Relaxed crystal structures

HfGe2O6 (C2/c), no spin, relaxed in r2SCAN:
{"group": "C2/c", "cell": {"a": 10.188, "b": 9.296, "c": 5.649, "beta": 109.48}, "sites": [["Hf", "4e", 0, 0.107, 0.25], ["Ge", "8f", 0.2012, 0.417, 0.2504], ["O", "8f", 0.1148, 0.0626, 0.6298], ["O", "8f", 0.134, 0.4911, 0.9528], ["O", "8f", 0.1456, 0.2405, 0.2303]]}
